Relaxed structures from a DFT study of Ag on Pd's site at the 1/2⟨110⟩ edge dislocation in Pd (Fm-3m)

They can include metastable forms and reference structures, such as a clean host or a free molecule. Learned potentials proposed many of the starting structures, and made any amorphous part.

The defect in the dipole's cell (AgPd743), relaxed in PBEsol with the first 502 atoms held:
744
Lattice="42.7653 0 0 0.0709 26.8455 2.3746 0 0 9.4982" pbc="T T T"
Pd 17.099 1.223 0.717
Pd 42.672 1.163 0.729
Pd 2.759 1.301 0.702
Pd 5.615 1.403 0.681
Pd 8.49 1.445 0.675
Pd 11.375 1.429 0.677
Pd 14.242 1.353 0.69
Pd 28.56 7.422 0.691
Pd 31.296 7.415 0.692
Pd 34.032 7.45 0.688
Pd 25.825 7.469 0.686
Pd 36.768 7.527 0.678
Pd 23.094 7.56 0.677
Pd 17.703 7.836 0.699
Pd 2.09 7.926 0.721
Pd 34.149 0.783 0.792
Pd 36.985 0.884 0.775
Pd 39.826 1.018 0.753
Pd 15.075 7.994 0.783
Pd 4.701 8.055 0.832
Pd 12.482 8.064 0.921
Pd 9.889 8.043 1.013
Pd 7.291 8.064 0.969
Pd 1.243 3.424 1.444
Pd 15.761 3.484 1.424
Pd 4.111 3.552 1.403
Pd 7.01 3.616 1.367
Pd 9.948 3.619 1.358
Pd 12.875 3.589 1.381
Pd 29.904 2.946 1.537
Pd 27.099 2.981 1.532
Pd 32.707 2.965 1.535
Pd 35.514 3.035 1.523
Pd 24.288 3.066 1.517
Pd 38.33 3.146 1.502
Pd 21.464 3.19 1.493
Pd 18.623 3.336 1.463
Pd 41.16 3.28 1.475
Pd 32.646 9.678 1.485
Pd 35.349 9.732 1.488
Pd 38.043 9.832 1.492
Pd 19.187 10.027 1.525
Pd 40.721 9.968 1.505
Pd 0.616 10.122 1.538
Pd 16.535 10.191 1.566
Pd 3.267 10.27 1.586
Pd 5.924 10.349 1.65
Pd 13.882 10.313 1.624
Pd 37.923 16.639 1.573
Pd 40.577 16.795 1.613
Pd 0.483 16.94 1.633
Pd 3.171 17.056 1.639
Pd 5.872 17.128 1.643
Pd 11.281 17.143 1.644
Pd 13.982 17.092 1.639
Pd 8.577 17.154 1.645
Pd 11.226 10.348 1.686
Pd 8.577 10.352 1.699
Pd 8.475 5.786 1.98
Pd 11.438 5.781 2
Pd 14.426 5.729 2.107
Pd 5.493 5.775 2.059
Pd 39.642 5.413 2.242
Pd 20.17 5.457 2.229
Pd 42.453 5.544 2.21
Pd 17.334 5.599 2.187
Pd 2.546 5.68 2.16
Pd 25.754 5.236 2.28
Pd 28.529 5.183 2.29
Pd 31.3 5.176 2.292
Pd 34.073 5.216 2.284
Pd 22.97 5.331 2.259
Pd 36.852 5.298 2.267
Pd 36.66 12.037 2.307
Pd 39.332 12.167 2.324
Pd 41.996 12.32 2.348
Pd 4.317 26.004 2.342
Pd 12.827 26.043 2.337
Pd 7.152 26.075 2.332
Pd 9.99 26.089 2.332
Pd 1.894 12.47 2.375
Pd 15.253 12.525 2.39
Pd 4.564 12.58 2.404
Pd 7.238 12.622 2.434
Pd 9.909 12.623 2.443
Pd 12.581 12.602 2.422
Pd 39.099 18.989 2.442
Pd 4.473 19.346 2.444
Pd 7.209 19.397 2.438
Pd 9.945 19.406 2.438
Pd 12.681 19.374 2.441
Pd 35.701 25.475 2.435
Pd 38.553 25.603 2.409
Pd 41.402 25.748 2.385
Pd 1.48 25.888 2.362
Pd 15.665 25.943 2.352
Pd 41.786 19.131 2.461
Pd 1.74 19.254 2.455
Pd 9.933 1.444 3.05
Pd 21.734 7.62 3.048
Pd 38.132 7.58 3.047
Pd 40.849 7.706 3.042
Pd 38.405 0.949 3.139
Pd 18.526 1.148 3.105
Pd 41.248 1.09 3.115
Pd 1.333 1.235 3.09
Pd 15.671 1.293 3.078
Pd 4.186 1.359 3.065
Pd 7.05 1.432 3.051
Pd 12.811 1.399 3.056
Pd 27.192 7.44 3.064
Pd 29.928 7.414 3.066
Pd 32.664 7.428 3.065
Pd 24.458 7.51 3.056
Pd 35.4 7.484 3.058
Pd 0.767 7.849 3.065
Pd 19.036 7.759 3.056
Pd 16.382 7.917 3.107
Pd 3.401 8 3.143
Pd 37.971 14.367 3.131
Pd 32.732 0.751 3.17
Pd 35.567 0.828 3.159
Pd 13.777 8.047 3.224
Pd 40.634 14.519 3.158
Pd 0.533 14.671 3.181
Pd 3.207 14.797 3.197
Pd 13.942 14.833 3.203
Pd 5.89 14.87 3.212
Pd 8.575 14.893 3.223
Pd 11.259 14.882 3.219
Pd 3.027 21.535 3.233
Pd 5.805 21.612 3.218
Pd 8.577 21.646 3.212
Pd 11.348 21.633 3.215
Pd 14.124 21.575 3.226
Pd 5.997 8.076 3.279
Pd 37.345 21.156 3.336
Pd 40.196 21.293 3.289
Pd 0.238 21.423 3.258
Pd 8.589 8.047 3.383
Pd 11.187 8.053 3.356
Pd 8.476 3.621 3.733
Pd 11.417 3.611 3.74
Pd 17.194 3.412 3.819
Pd 42.581 3.352 3.835
Pd 2.674 3.493 3.799
Pd 14.322 3.546 3.776
Pd 5.555 3.595 3.758
Pd 31.305 2.949 3.912
Pd 25.695 3.018 3.901
Pd 28.502 2.957 3.91
Pd 34.11 2.994 3.905
Pd 22.878 3.124 3.88
Pd 36.921 3.086 3.888
Pd 39.743 3.211 3.863
Pd 20.046 3.261 3.853
Pd 33.998 9.699 3.861
Pd 36.698 9.776 3.864
Pd 39.384 9.897 3.871
Pd 42.053 10.044 3.894
Pd 17.86 10.109 3.918
Pd 1.941 10.2 3.935
Pd 4.595 10.321 3.991
Pd 12.553 10.34 4.032
Pd 15.209 10.262 3.968
Pd 39.249 16.718 3.97
Pd 41.91 16.87 4
Pd 1.825 17.003 4.012
Pd 4.52 17.098 4.015
Pd 7.224 17.146 4.019
Pd 12.632 17.124 4.016
Pd 9.929 17.153 4.02
Pd 41.49 23.557 4.024
Pd 1.553 23.69 3.998
Pd 15.594 23.741 3.99
Pd 4.367 23.796 3.978
Pd 12.782 23.831 3.973
Pd 7.174 23.86 3.968
Pd 9.977 23.872 3.967
Pd 9.901 10.349 4.076
Pd 7.252 10.355 4.055
Pd 38.644 23.414 4.054
Pd 6.989 5.788 4.382
Pd 9.954 5.783 4.352
Pd 12.933 5.767 4.423
Pd 4.006 5.738 4.491
Pd 15.892 5.67 4.529
Pd 24.363 5.279 4.645
Pd 21.572 5.391 4.62
Pd 38.245 5.352 4.63
Pd 18.758 5.527 4.585
Pd 41.043 5.477 4.601
Pd 1.108 5.613 4.563
Pd 27.142 5.204 4.661
Pd 29.914 5.174 4.666
Pd 32.686 5.19 4.664
Pd 35.461 5.252 4.652
Pd 35.319 11.989 4.675
Pd 37.998 12.097 4.69
Pd 40.665 12.242 4.71
Pd 0.562 12.397 4.736
Pd 42.824 25.82 4.747
Pd 17.086 25.878 4.738
Pd 2.899 25.951 4.726
Pd 5.735 26.046 4.71
Pd 14.246 25.999 4.718
Pd 8.571 26.089 4.706
Pd 11.409 26.073 4.708
Pd 3.228 12.533 4.763
Pd 16.587 12.46 4.75
Pd 5.901 12.609 4.794
Pd 8.574 12.625 4.817
Pd 11.244 12.617 4.81
Pd 13.917 12.572 4.78
Pd 37.772 18.913 4.79
Pd 40.437 19.062 4.831
Pd 0.378 19.195 4.834
Pd 3.105 19.305 4.824
Pd 14.048 19.342 4.819
Pd 5.841 19.377 4.815
Pd 8.577 19.406 4.812
Pd 11.313 19.395 4.813
Pd 37.128 25.535 4.797
Pd 39.978 25.675 4.771
Pd 5.615 1.403 5.43
Pd 8.49 1.445 5.424
Pd 11.375 1.429 5.426
Pd 14.242 1.353 5.44
Pd 28.56 7.422 5.44
Pd 31.296 7.415 5.441
Pd 34.032 7.45 5.437
Pd 25.825 7.469 5.435
Pd 36.768 7.527 5.427
Pd 23.094 7.56 5.426
Pd 39.493 7.641 5.417
Pd 20.381 7.686 5.423
Pd 17.703 7.836 5.448
Pd 42.196 7.776 5.423
Pd 34.149 0.783 5.541
Pd 36.985 0.884 5.524
Pd 39.826 1.018 5.502
Pd 17.099 1.223 5.466
Pd 42.672 1.163 5.478
Pd 2.759 1.301 5.452
Pd 2.09 7.926 5.47
Pd 15.075 7.994 5.532
Pd 36.638 14.301 5.492
Pd 39.303 14.441 5.519
Pd 41.965 14.597 5.545
Pd 4.701 8.055 5.581
Pd 1.869 14.739 5.564
Pd 4.548 14.841 5.579
Pd 15.282 14.788 5.569
Pd 7.233 14.886 5.593
Pd 9.917 14.891 5.597
Pd 12.601 14.864 5.586
Pd 41.603 21.359 5.647
Pd 1.634 21.482 5.619
Pd 4.417 21.579 5.599
Pd 7.191 21.635 5.588
Pd 9.963 21.645 5.587
Pd 12.735 21.609 5.594
Pd 7.291 8.064 5.718
Pd 12.482 8.064 5.67
Pd 38.778 21.224 5.683
Pd 9.889 8.043 5.763
Pd 7.01 3.616 6.116
Pd 9.948 3.619 6.107
Pd 12.875 3.589 6.13
Pd 21.464 3.19 6.242
Pd 18.623 3.336 6.212
Pd 41.16 3.28 6.225
Pd 1.243 3.424 6.193
Pd 15.761 3.484 6.173
Pd 4.111 3.552 6.153
Pd 32.646 9.678 6.234
Pd 35.349 9.732 6.237
Pd 38.043 9.832 6.241
Pd 29.904 2.946 6.286
Pd 27.099 2.981 6.281
Pd 32.707 2.965 6.284
Pd 35.514 3.035 6.272
Pd 24.288 3.066 6.266
Pd 38.33 3.146 6.251
Pd 19.187 10.027 6.274
Pd 40.721 9.968 6.254
Pd 0.616 10.122 6.287
Pd 16.535 10.191 6.316
Pd 3.267 10.27 6.336
Pd 37.923 16.639 6.322
Pd 5.771 23.834 6.346
Pd 8.575 23.873 6.341
Pd 11.379 23.858 6.343
Pd 5.924 10.349 6.399
Pd 11.226 10.348 6.435
Pd 13.882 10.313 6.373
Pd 8.577 10.352 6.448
Pd 40.577 16.795 6.362
Pd 0.483 16.94 6.382
Pd 3.171 17.056 6.388
Pd 5.872 17.128 6.392
Pd 11.281 17.143 6.393
Pd 13.982 17.092 6.388
Pd 8.577 17.154 6.395
Pd 37.213 23.344 6.448
Pd 40.069 23.486 6.413
Pd 0.141 23.626 6.385
Pd 2.961 23.748 6.362
Pd 14.187 23.792 6.355
Pd 8.475 5.786 6.729
Pd 11.438 5.781 6.749
Pd 5.493 5.775 6.808
Pd 17.334 5.599 6.937
Pd 2.546 5.68 6.909
Pd 14.426 5.729 6.856
Pd 25.754 5.236 7.029
Pd 28.529 5.183 7.039
Pd 31.3 5.176 7.041
Pd 34.073 5.216 7.034
Pd 22.97 5.331 7.008
Pd 36.852 5.298 7.016
Pd 39.642 5.413 6.991
Pd 20.17 5.457 6.978
Pd 42.453 5.544 6.959
Pd 36.66 12.037 7.057
Pd 39.332 12.167 7.073
Pd 41.996 12.32 7.097
Pd 1.894 12.47 7.124
Pd 15.253 12.525 7.139
Pd 41.402 25.748 7.134
Pd 1.48 25.888 7.111
Pd 15.665 25.943 7.102
Pd 4.317 26.004 7.091
Pd 12.827 26.043 7.086
Pd 7.152 26.075 7.082
Pd 9.99 26.089 7.081
Pd 4.564 12.58 7.153
Pd 7.238 12.622 7.183
Pd 9.909 12.623 7.192
Pd 12.581 12.602 7.171
Pd 39.099 18.989 7.191
Pd 41.786 19.131 7.21
Pd 1.74 19.254 7.204
Pd 4.473 19.346 7.193
Pd 7.209 19.397 7.187
Pd 9.945 19.406 7.187
Pd 12.681 19.374 7.19
Pd 35.701 25.475 7.185
Pd 38.553 25.603 7.159
Pd 1.333 1.235 7.839
Pd 15.671 1.293 7.827
Pd 4.186 1.359 7.814
Pd 7.05 1.432 7.799
Pd 9.933 1.444 7.799
Pd 12.811 1.399 7.805
Pd 27.192 7.44 7.813
Pd 29.928 7.414 7.815
Pd 32.664 7.428 7.814
Pd 24.458 7.51 7.805
Pd 35.4 7.484 7.807
Pd 21.734 7.62 7.797
Pd 38.132 7.58 7.796
Pd 40.849 7.706 7.791
Pd 0.767 7.849 7.814
Pd 19.036 7.759 7.804
Pd 32.732 0.751 7.919
Pd 35.567 0.828 7.908
Pd 38.405 0.949 7.887
Pd 18.526 1.148 7.854
Pd 41.248 1.09 7.864
Pd 16.382 7.917 7.856
Pd 3.401 8 7.892
Pd 37.971 14.367 7.88
Pd 40.634 14.519 7.907
Pd 0.533 14.671 7.93
Pd 3.207 14.797 7.946
Pd 13.777 8.047 7.973
Pd 5.997 8.076 8.028
Pd 13.942 14.833 7.953
Pd 5.89 14.87 7.961
Pd 8.575 14.893 7.972
Pd 11.259 14.883 7.968
Pd 40.196 21.293 8.038
Pd 0.238 21.423 8.007
Pd 3.027 21.535 7.982
Pd 5.805 21.612 7.967
Pd 8.577 21.646 7.961
Pd 11.348 21.633 7.964
Pd 14.124 21.575 7.975
Pd 8.589 8.047 8.132
Pd 11.187 8.053 8.105
Pd 37.345 21.156 8.085
Pd 2.674 3.493 8.548
Pd 14.322 3.546 8.525
Pd 5.555 3.595 8.507
Pd 8.476 3.621 8.482
Pd 11.417 3.611 8.489
Pd 22.878 3.124 8.629
Pd 36.921 3.086 8.637
Pd 39.743 3.211 8.612
Pd 20.046 3.261 8.602
Pd 17.194 3.412 8.568
Pd 42.581 3.352 8.584
Pd 33.998 9.699 8.61
Pd 36.698 9.776 8.613
Pd 39.384 9.897 8.62
Pd 42.053 10.044 8.642
Pd 31.305 2.949 8.66
Pd 25.695 3.018 8.65
Pd 28.502 2.957 8.659
Pd 34.11 2.994 8.654
Pd 17.86 10.109 8.667
Pd 1.941 10.2 8.684
Pd 4.595 10.321 8.74
Pd 15.209 10.262 8.717
Pd 39.249 16.718 8.719
Pd 41.91 16.87 8.749
Pd 1.553 23.69 8.748
Pd 15.594 23.741 8.739
Pd 4.367 23.796 8.727
Pd 12.782 23.831 8.722
Pd 7.174 23.86 8.717
Pd 9.977 23.872 8.716
Pd 9.901 10.349 8.825
Pd 12.553 10.34 8.781
Pd 7.252 10.355 8.804
Pd 1.825 17.003 8.761
Pd 4.52 17.098 8.764
Pd 7.224 17.146 8.768
Pd 12.632 17.124 8.765
Pd 9.929 17.153 8.769
Pd 38.644 23.414 8.804
Pd 41.49 23.557 8.773
Pd 6.989 5.788 9.131
Pd 9.954 5.783 9.101
Pd 4.006 5.738 9.24
Pd 12.933 5.767 9.172
Pd 18.758 5.527 9.334
Pd 1.108 5.613 9.312
Pd 15.892 5.67 9.278
Pd 27.142 5.204 9.41
Pd 29.914 5.174 9.415
Pd 32.686 5.19 9.413
Pd 24.363 5.279 9.394
Pd 35.461 5.252 9.401
Pd 21.572 5.391 9.368
Pd 38.245 5.352 9.379
Pd 41.043 5.477 9.35
Pd 35.319 11.989 9.424
Pd 37.998 12.097 9.438
Pd 40.665 12.242 9.459
Pd 0.562 12.397 9.485
Pd 3.228 12.533 9.512
Pd 16.587 12.46 9.499
Pd 5.901 12.609 9.543
Pd 13.917 12.572 9.529
Pd 37.772 18.913 9.539
Pd 37.128 25.535 9.546
Pd 39.978 25.675 9.52
Pd 42.824 25.82 9.496
Pd 17.086 25.878 9.487
Pd 2.899 25.951 9.474
Pd 5.735 26.046 9.459
Pd 14.246 25.999 9.467
Pd 8.571 26.089 9.455
Pd 11.409 26.073 9.457
Pd 8.574 12.625 9.566
Pd 11.244 12.617 9.559
Pd 40.437 19.062 9.58
Pd 0.378 19.195 9.583
Pd 3.105 19.305 9.573
Pd 14.048 19.342 9.568
Pd 5.841 19.377 9.564
Pd 8.577 19.406 9.561
Pd 11.313 19.395 9.562
Pd 39.493 7.641 10.166
Pd 20.381 7.686 10.172
Pd 42.196 7.776 10.172
Pd 36.638 14.301 10.241
Pd 39.303 14.441 10.268
Pd 41.965 14.597 10.294
Pd 1.869 14.739 10.313
Pd 4.548 14.841 10.328
Pd 15.282 14.788 10.318
Pd 7.233 14.886 10.342
Pd 9.917 14.891 10.346
Pd 12.601 14.864 10.335
Pd 4.417 21.579 10.348
Pd 7.191 21.635 10.337
Pd 9.963 21.645 10.336
Pd 12.735 21.609 10.343
Pd 38.778 21.224 10.432
Pd 41.603 21.359 10.396
Pd 1.634 21.482 10.368
Pd 0.141 23.626 11.134
Pd 2.961 23.748 11.111
Pd 5.771 23.834 11.095
Pd 14.187 23.792 11.104
Pd 8.575 23.873 11.09
Pd 11.379 23.858 11.092
Pd 37.213 23.344 11.197
Pd 40.069 23.486 11.162
Pd 19.952 1.071 0.744
Pd 28.477 0.745 0.796
Pd 31.316 0.734 0.798
Pd 25.638 0.812 0.788
Pd 22.798 0.927 0.77
Pd 27.238 9.691 1.487
Pd 29.941 9.666 1.483
Pd 24.54 9.759 1.493
Pd 21.853 9.874 1.502
Pd 24.649 16.533 1.524
Pd 27.311 16.47 1.459
Pd 35.27 16.508 1.518
Pd 21.998 16.685 1.577
Pd 19.342 16.85 1.612
Pd 16.671 16.992 1.63
Pd 28.684 18.769 2.132
Pd 31.28 18.769 2.125
Pd 33.864 18.746 2.24
Pd 28.609 11.935 2.284
Pd 31.292 11.929 2.281
Pd 25.926 11.979 2.299
Pd 33.978 11.957 2.293
Pd 23.247 12.072 2.316
Pd 20.579 12.22 2.335
Ag 26.069 18.79 2.252
Pd 17.918 12.383 2.361
Pd 36.46 18.836 2.372
Pd 23.448 18.874 2.381
Pd 20.81 19.04 2.443
Pd 15.412 19.299 2.449
Pd 27.079 25.419 2.449
Pd 24.216 25.514 2.43
Pd 21.361 25.652 2.403
Pd 18.51 25.805 2.376
Pd 18.128 19.185 2.456
Pd 29.963 25.38 2.456
Pd 32.842 25.394 2.453
Pd 21.376 0.997 3.132
Pd 27.285 14.216 3.077
Pd 29.956 14.197 3.058
Pd 32.627 14.201 3.072
Pd 35.302 14.25 3.103
Pd 24.612 14.28 3.11
Pd 21.946 14.414 3.136
Pd 29.897 0.732 3.172
Pd 27.058 0.77 3.168
Pd 24.219 0.864 3.155
Pd 19.284 14.577 3.162
Pd 16.619 14.728 3.184
Pd 16.909 21.476 3.25
Pd 22.563 21.202 3.328
Pd 19.714 21.346 3.282
Pd 25.488 21.114 3.438
Pd 34.412 21.051 3.43
Pd 28.462 21.038 3.513
Pd 31.427 21.033 3.519
Pd 28.634 16.475 3.81
Pd 31.285 16.468 3.806
Pd 25.888 9.719 3.864
Pd 28.589 9.674 3.859
Pd 31.294 9.668 3.858
Pd 23.194 9.812 3.871
Pd 20.518 9.948 3.886
Pd 25.978 16.496 3.873
Pd 33.941 16.476 3.86
Pd 23.325 16.609 3.928
Pd 36.597 16.566 3.922
Pd 20.672 16.77 3.972
Pd 18.009 16.926 3.998
Pd 15.328 17.048 4.009
Pd 21.265 23.464 4.048
Pd 18.42 23.613 4.016
Pd 27.03 23.236 4.131
Pd 29.955 23.201 4.148
Pd 32.887 23.207 4.134
Pd 24.121 23.333 4.092
Pd 35.779 23.281 4.094
Pd 29.967 18.779 4.485
Pd 32.566 18.752 4.547
Pd 27.373 18.756 4.579
Pd 29.95 11.929 4.654
Pd 32.635 11.938 4.66
Pd 24.585 12.018 4.682
Pd 27.267 11.951 4.664
Pd 21.912 12.143 4.699
Pd 19.248 12.302 4.722
Pd 24.768 18.816 4.703
Pd 35.158 18.775 4.686
Pd 22.148 18.962 4.792
Pd 19.479 19.116 4.83
Pd 16.773 19.247 4.828
Pd 28.521 25.391 4.827
Pd 31.404 25.378 4.83
Pd 34.274 25.426 4.821
Pd 25.646 25.459 4.817
Pd 22.785 25.582 4.794
Pd 19.934 25.729 4.764
Pd 28.621 14.203 5.439
Pd 31.291 14.197 5.436
Pd 28.477 0.744 5.545
Pd 31.315 0.734 5.547
Pd 25.639 0.81 5.537
Pd 22.799 0.926 5.519
Pd 19.952 1.072 5.494
Pd 25.948 14.235 5.471
Pd 33.965 14.217 5.461
Pd 23.278 14.342 5.498
Pd 20.615 14.496 5.524
Pd 17.953 14.656 5.549
Pd 18.308 21.414 5.639
Pd 15.515 21.53 5.611
Pd 24.005 21.138 5.742
Pd 35.891 21.094 5.75
Pd 21.129 21.274 5.676
Pd 26.979 21.053 5.849
Pd 29.951 21.037 5.9
Pd 32.914 21.033 5.86
Pd 27.238 9.691 6.236
Pd 29.941 9.667 6.232
Pd 24.539 9.759 6.242
Pd 27.309 16.477 6.212
Pd 29.961 16.473 6.175
Pd 32.612 16.465 6.203
Pd 21.854 9.875 6.251
Pd 24.651 16.543 6.275
Pd 35.27 16.509 6.267
Pd 21.998 16.688 6.326
Pd 19.343 16.851 6.362
Pd 16.671 16.993 6.379
Pd 22.692 23.391 6.446
Pd 19.84 23.54 6.406
Pd 17.005 23.681 6.376
Pd 28.487 23.211 6.514
Pd 31.424 23.2 6.52
Pd 34.338 23.233 6.491
Pd 25.571 23.264 6.482
Pd 28.673 18.771 6.89
Pd 31.271 18.77 6.874
Pd 28.609 11.935 7.032
Pd 31.293 11.929 7.03
Pd 25.925 11.977 7.048
Pd 33.978 11.957 7.042
Pd 33.862 18.746 6.988
Pd 26.072 18.768 7.002
Pd 23.247 12.074 7.064
Pd 20.579 12.22 7.084
Pd 17.918 12.383 7.11
Pd 36.46 18.836 7.121
Pd 23.461 18.88 7.121
Pd 18.509 25.805 7.125
Pd 20.821 19.041 7.192
Pd 18.131 19.185 7.205
Pd 15.412 19.299 7.198
Pd 27.08 25.416 7.196
Pd 29.961 25.377 7.204
Pd 32.841 25.394 7.202
Pd 24.216 25.512 7.18
Pd 21.359 25.653 7.154
Pd 27.285 14.214 7.827
Pd 29.957 14.197 7.807
Pd 32.628 14.201 7.821
Pd 29.896 0.732 7.921
Pd 27.057 0.771 7.917
Pd 24.219 0.864 7.903
Pd 21.377 0.996 7.881
Pd 35.302 14.25 7.851
Pd 24.611 14.281 7.859
Pd 21.944 14.413 7.885
Pd 19.284 14.577 7.911
Pd 16.618 14.728 7.933
Pd 19.715 21.346 8.032
Pd 16.91 21.475 7.999
Pd 22.561 21.201 8.08
Pd 25.488 21.081 8.167
Pd 34.41 21.051 8.18
Pd 28.474 21.044 8.256
Pd 31.427 21.034 8.269
Pd 25.887 9.719 8.613
Pd 28.589 9.673 8.608
Pd 31.294 9.668 8.607
Pd 23.194 9.811 8.62
Pd 20.517 9.947 8.634
Pd 25.981 16.5 8.618
Pd 28.636 16.473 8.562
Pd 31.285 16.468 8.556
Pd 33.941 16.475 8.609
Pd 23.323 16.605 8.678
Pd 36.598 16.565 8.671
Pd 20.672 16.771 8.721
Pd 18.009 16.926 8.747
Pd 15.328 17.048 8.758
Pd 24.133 23.318 8.839
Pd 35.779 23.28 8.843
Pd 21.266 23.463 8.799
Pd 18.42 23.613 8.765
Pd 27.024 23.235 8.87
Pd 29.953 23.204 8.897
Pd 32.886 23.207 8.883
Pd 29.969 18.779 9.237
Pd 27.37 18.767 9.301
Pd 32.568 18.752 9.294
Pd 27.267 11.949 9.413
Pd 29.951 11.927 9.403
Pd 32.635 11.937 9.409
Pd 24.585 12.017 9.43
Pd 21.911 12.139 9.447
Pd 24.766 18.805 9.427
Pd 35.158 18.774 9.434
Pd 19.248 12.301 9.471
Pd 22.152 18.961 9.544
Pd 22.789 25.578 9.541
Pd 19.934 25.729 9.514
Pd 19.481 19.115 9.576
Pd 16.774 19.246 9.576
Pd 28.518 25.392 9.577
Pd 31.403 25.378 9.579
Pd 34.273 25.426 9.57
Pd 25.646 25.457 9.565
Pd 25.948 14.238 10.216
Pd 28.624 14.195 10.186
Pd 31.292 14.195 10.185
Pd 33.965 14.217 10.21
Pd 23.274 14.332 10.245
Pd 20.614 14.494 10.273
Pd 17.952 14.656 10.298
Pd 21.133 21.272 10.427
Pd 18.309 21.413 10.388
Pd 15.515 21.53 10.36
Pd 24.023 21.129 10.495
Pd 35.892 21.094 10.498
Pd 32.913 21.033 10.61
Pd 27.004 21.076 10.585
Pd 29.946 21.04 10.653
Pd 29.961 16.47 10.924
Pd 32.613 16.465 10.952
Pd 17.006 23.681 11.125
Pd 34.338 23.233 11.239
Pd 25.574 23.266 11.234
Pd 22.698 23.387 11.19
Pd 19.841 23.539 11.155
Pd 28.49 23.219 11.27
Pd 31.424 23.201 11.269
